Relaxed crystal structures

SrPdAl2 (Cmcm), relaxed in r2SCAN:
{"group": "Cmcm", "cell": {"a": 4.25, "b": 11.415, "c": 7.43}, "sites": [["Sr", "4c", 0, 0.0457, 0.25], ["Pd", "4c", 0, 0.7763, 0.25], ["Al", "8f", 0, 0.3178, 0.0619]]}

MgZnAl2 (Cmcm), relaxed in PBEsol:
{"group": "Cmcm", "cell": {"a": 4.012, "b": 9.32, "c": 7.455}, "sites": [["Mg", "4c", 0, 0.0631, 0.25], ["Zn", "4c", 0, 0.7743, 0.25], ["Al", "8f", 0, 0.3591, 0.0533]]}

CaZnAl2 (Cmcm), relaxed in r2SCAN:
{"group": "Cmcm", "cell": {"a": 4.367, "b": 10.389, "c": 6.934}, "sites": [["Ca", "4c", 0, 0.0771, 0.25], ["Zn", "4c", 0, 0.7896, 0.25], ["Al", "8f", 0, 0.3657, 0.0559]]}

Pd3Al (Cmcm), relaxed in PBEsol:
{"group": "Cmcm", "cell": {"a": 3.649, "b": 8.747, "c": 7.39}, "sites": [["Pd", "4c", 0, 0.0571, 0.25], ["Al", "4c", 0, 0.7549, 0.25], ["Pd", "8f", 0, 0.3606, 0.0606]]}

MgIrAl2 (Cmcm), relaxed in PBEsol:
{"group": "Cmcm", "cell": {"a": 3.922, "b": 9.353, "c": 7.344}, "sites": [["Mg", "4c", 0, 0.0588, 0.25], ["Ir", "4c", 0, 0.7726, 0.25], ["Al", "8f", 0, 0.3506, 0.0563]]}

MgCuAl2 (Cmcm), relaxed in PBEsol:
{"group": "Cmcm", "cell": {"a": 3.971, "b": 9.22, "c": 7.068}, "sites": [["Mg", "4c", 0, 0.0643, 0.25], ["Cu", "4c", 0, 0.7795, 0.25], ["Al", "8f", 0, 0.3552, 0.055]]}

MgPtAl2 (Cmcm), relaxed in r2SCAN:
{"group": "Cmcm", "cell": {"a": 4.034, "b": 9.258, "c": 7.355}, "sites": [["Mg", "4c", 0, 0.0665, 0.25], ["Pt", "4c", 0, 0.7814, 0.25], ["Al", "8f", 0, 0.3527, 0.0532]]}

Mg2PdAl (P63/mmc), relaxed in PBEsol:
{"group": "P6_3/mmc", "cell": {"a": 4.385, "c": 8.554}, "sites": [["Mg", "4f", "1/3", "2/3", 0.5807], ["Pd", "2c", "1/3", "2/3", 0.25], ["Al", "2b", 0, 0, 0.25]]}
